Relaxed surfaces of Lu2Si2O7 (P41212)

Miller indices refer to the conventional cell with roughly a = 6.6 Å, c = 12.0 Å. A slab's termination, or an adsorbate's site, needn't be the most stable one. Unless it was free, the lattice is the bulk crystal's, which may come from another functional.

A (001) slab (8 Lu, 28 O and 8 Si atoms), relaxed in r2SCAN:
44
Lattice="6.5557 0 0 0 6.5557 0 0 0 27.4105" pbc="T T F"
O 3.341 2.966 7.492
Lu 3.47 0.96 8.064
Si 3.775 4.118 8.505
O 2.836 5.46 8.489
O 5.306 4.482 8.698
O 5.058 1.088 9.254
O 2.147 1.285 9.673
O 3.497 3.54 10.161
O 1.109 3.729 10.526
Si 2.216 2.584 10.633
Lu 2.113 5.781 10.65
Si 5.381 0.653 10.766
Lu 5.625 4.146 10.784
O 0.086 6.204 10.826
O 4.233 6.137 11.368
O 5.528 2.022 11.635
O 2.314 1.941 12.114
O 1.967 5.681 12.906
O 6.143 4.424 13.095
O 3.724 3.523 13.583
Lu 4.099 5.639 13.616
Si 2.692 2.287 13.683
Si 0.586 5.565 13.728
O 6.11 0.246 13.828
Lu 5.734 2.361 13.794
O 3.69 1.146 14.315
O 1.311 2.403 14.505
O 0.964 5.218 15.296
O 4.306 5.3 15.775
O 5.601 2.859 16.042
Lu 4.208 0.869 16.626
O 3.192 2.926 16.585
Si 4.452 3.931 16.644
Lu 1.164 2.503 16.76
Si 1.062 5.862 16.777
O 2.169 0.451 16.885
O 6.337 0.262 17.249
O 1.131 4.563 17.737
O 4.776 4.366 18.156
O 4.527 1.205 18.712
Si 6.059 0.84 18.906
O 0.441 2.183 18.921
Lu 6.364 4.237 19.347
O 6.492 6.244 19.919

A (101) slab (16 Lu, 56 O and 16 Si atoms), relaxed in r2SCAN:
88
Lattice="6.5557 0 0 0 13.6326 0 0 0 27.0619" pbc="T T F"
O 2.406 2.172 7.675
O 5.165 1.376 7.892
Si 3.747 1.829 8.524
O 3.671 8.557 8.455
Lu 0.571 1.626 8.658
O 4.581 11.518 8.701
O 3.016 5.243 8.808
O 0.584 11.979 8.917
Lu 2.673 12.127 8.986
Lu 1.071 5.478 9.216
O 5.494 5.691 9.209
O 1.151 7.623 9.271
O 3.062 0.593 9.473
O 4.262 3.085 9.503
Lu 5.409 7.996 9.576
Si 2.59 8.35 9.614
Si 4.24 4.721 9.673
Si 5.822 11.475 9.694
O 0.702 3.419 9.912
O 2.15 9.806 10.275
O 5.837 9.975 10.406
O 0.49 0.84 10.604
O 3.524 7.584 10.738
O 2.629 12.076 11.077
O 5.6 12.383 11.108
O 4.178 4.842 11.323
Si 0.931 3.602 11.508
O 1.102 5.303 11.492
Si 5.964 0.245 11.654
Lu 2.518 0.48 11.666
Si 2.339 10.611 11.686
O 6.091 7.607 11.777
O 4.61 1.094 11.945
O 2.203 2.735 12.053
Si 0.568 6.553 12.537
O 6.382 3.191 12.589
Lu 4.055 6.615 12.603
Lu 5.639 9.818 12.621
O 3.474 9.919 12.59
O 1.099 10.674 12.748
Lu 4.239 3.16 12.754
O 0.368 0.266 13.002
O 1.929 7.227 13.086
O 6.084 5.842 13.524
O 2.806 13.01 13.538
O 5.207 11.625 13.976
O 3.646 4.953 14.06
Lu 0.961 2.059 14.308
O 4.377 8.177 14.314
Lu 2.362 9.034 14.441
O 3.104 2.028 14.473
O 0.197 8.933 14.472
Lu 0.777 12.236 14.459
Si 3.846 12.299 14.525
O 5.48 2.484 15.009
O 1.332 4.125 15.117
O 2.813 11.245 15.285
Lu 5.796 4.739 15.396
Si 2.686 4.974 15.408
Si 5.617 8.241 15.376
Si 4.209 1.617 15.554
O 4.38 13.548 15.57
O 0.9 0.376 15.739
O 2.322 6.469 15.954
O 5.906 6.775 15.984
O 0.246 11.268 16.324
O 3.768 4.379 16.458
O 2.559 8.876 16.656
O 5.428 9.046 16.787
O 3.98 1.8 17.15
Si 0.963 0.498 17.388
Si 2.544 7.377 17.368
Si 5.868 10.502 17.448
Lu 2.131 10.855 17.486
O 0.984 2.134 17.559
O 6.34 4.626 17.588
O 4.429 11.229 17.791
Lu 4.349 13.373 17.846
O 2.216 13.16 17.853
Lu 5.951 6.724 18.076
O 3.862 6.873 18.145
O 6.294 13.608 18.254
Lu 3.849 3.593 18.403
O 1.303 7.334 18.361
Si 0.469 3.39 18.538
O 0.393 10.294 18.606
O 1.887 3.842 19.17
O 5.684 3.047 19.387

A (201) slab (32 Lu, 112 O and 32 Si atoms), relaxed in r2SCAN:
176
Lattice="6.5557 0 0 0 24.7884 0 0 0 29.4041" pbc="T T F"
O 4.469 24.488 7.858
O 0.558 24.114 7.993
Lu 2.586 23.72 8.216
O 3.234 21.566 8.422
O 6.293 9.268 8.547
O 5.992 5.469 8.841
Si 5.748 24.311 8.813
O 0.764 2.574 8.969
O 2.175 14.722 9.117
O 1.483 7.244 9.217
O 0.915 20.373 9.444
Si 0.923 8.773 9.528
O 2.795 18.124 9.475
O 4.96 14.043 9.558
Lu 5.244 20.897 9.643
Si 0.771 5.836 9.668
O 2.308 9.668 9.721
O 5.268 18.567 9.717
Si 2.3 21.185 9.703
Lu 0.816 18.195 9.816
Lu 4.633 9.12 9.866
O 5.509 23.011 9.863
O 2.629 0.263 9.993
O 5.787 0.716 9.985
Si 6.157 2.321 10.039
Si 3.523 14.626 10.02
O 4.703 3.136 10.065
O 2.107 4.879 10.117
Lu 2.494 2.461 10.189
O 1.816 22.695 10.19
Lu 0.396 14.237 10.26
Lu 4.488 5.269 10.42
Si 4.012 17.751 10.436
O 3.978 16.117 10.632
O 3.385 20.636 10.769
O 0.015 8.68 10.905
O 0.492 16.428 10.987
O 6.526 5.937 11.128
O 4.512 10.819 11.108
Si 2.334 23.952 11.132
Lu 2.424 11.381 11.157
O 0.341 11.792 11.151
O 2.864 13.604 11.216
O 0.456 2.703 11.449
O 3.983 7.665 11.453
O 5.947 20.998 11.787
O 4.018 18.251 12.012
Si 5.744 11.186 12.132
O 0.887 18.658 12.061
O 3.509 23.408 12.07
Lu 5.667 23.395 12.105
O 1.164 24.296 12.198
O 2.888 1.865 12.267
O 0.32 14.263 12.366
Lu 1.33 4.81 12.483
O 3.593 4.77 12.518
Si 0.732 16.996 12.494
O 1.715 6.956 12.834
Lu 6.114 7.592 12.772
Si 3.013 7.897 12.805
Si 0.436 20.148 12.789
O 5.353 0.603 12.903
Lu 3.922 20.293 12.882
O 2.384 9.453 12.961
O 5.923 9.907 13.136
O 1.806 20.942 13.109
O 2.396 11.88 13.22
O 5.32 12.359 13.22
O 2.024 16.32 13.223
Lu 0.817 1.457 13.317
Si 4.039 1.455 13.348
O 5.962 5.351 13.389
Lu 2.365 14.011 13.369
Si 5.769 13.907 13.479
O 4.409 14.777 13.539
Si 4.652 4.488 13.733
O 6.19 16.889 13.654
Lu 4.039 16.947 13.802
O 4.78 2.836 13.881
O 5.952 19.753 13.947
O 4.063 7.669 14.009
O 1.036 3.404 14.147
O 0.156 22.867 14.133
Lu 2.321 23.168 14.097
Si 2.294 10.604 14.197
O 4.304 22.236 14.207
O 3.168 0.516 14.378
O 3.439 18.988 14.6
O 0.161 14.141 14.804
O 6.446 7.825 15.026
O 1.026 10.893 15.197
Si 5.572 22.525 15.207
O 4.314 4.937 15.257
Lu 5.599 9.961 15.307
O 3.434 10.263 15.271
O 0.785 0.672 15.395
O 1.502 5.505 15.523
O 2.674 13.376 15.457
Lu 0.761 16.183 15.603
Si 1.374 3.853 15.671
O 2.913 16.241 15.75
O 1.131 18.352 15.866
Si 2.491 19.223 15.925
O 2.684 2.99 16.015
Lu 5.643 19.119 16.035
Si 0.761 6.886 16.056
Lu 4.095 6.884 16.087
O 5.302 16.81 16.181
O 2.042 20.771 16.184
O 5.674 21.249 16.184
O 5.084 12.187 16.295
O 2.645 23.222 16.268
O 5.661 23.676 16.443
O 2.075 7.738 16.501
Lu 0.645 12.837 16.522
Si 6.29 0.444 16.6
Lu 2.836 0.749 16.632
O 4.993 1.385 16.57
Si 3.714 12.981 16.615
Lu 4.608 3.531 16.921
O 0.315 3.571 16.886
Si 4.01 16.133 16.91
O 3.598 18.867 17.038
O 6.165 6.476 17.137
O 4.442 8.833 17.206
O 0.231 9.721 17.334
Lu 2.39 9.735 17.299
O 4.164 14.472 17.343
Si 2.466 21.943 17.272
O 0.74 14.878 17.392
O 2.67 12.131 17.617
O 0.706 0.676 17.951
O 3.734 5.638 17.955
O 6.142 19.526 18.188
Lu 5.702 21.749 18.247
O 3.248 2.404 18.276
Si 5.612 9.177 18.272
O 3.619 21.337 18.253
O 1.234 22.31 18.296
O 3.77 16.701 18.417
O 3.293 24.449 18.499
O 0.107 12.493 18.635
O 0.7 17.012 18.772
Lu 1.21 3.072 18.984
Si 0.734 15.378 18.968
Lu 3.674 18.893 19.144
Lu 5.772 5.88 19.215
O 5.093 10.434 19.214
O 5.385 3.462 19.287
O 1.425 5.205 19.339
Si 2.879 6.02 19.365
O 2.509 7.625 19.419
O 5.907 8.078 19.411
Si 0.245 18.503 19.384
O 2.232 10.119 19.541
Lu 1.355 24.009 19.538
Lu 4.093 14.934 19.589
Si 4.049 2.505 19.737
Si 5.578 11.944 19.702
O 1.991 14.562 19.688
O 5.586 23.462 19.683
Lu 1.966 12.232 19.761
O 1.682 19.087 19.846
O 6.073 15.005 19.929
Si 4.201 24.356 19.876
O 4.193 12.757 19.96
O 4.761 1.097 20.187
O 5.453 18.407 20.287
O 4.042 5.767 20.435
O 2.714 2.872 20.563
Si 2.47 8.818 20.591
O 3.015 23.862 20.857
O 6.512 11.563 20.982
Lu 5.864 9.41 21.188
O 3.836 9.016 21.412
O 1.191 8.641 21.546
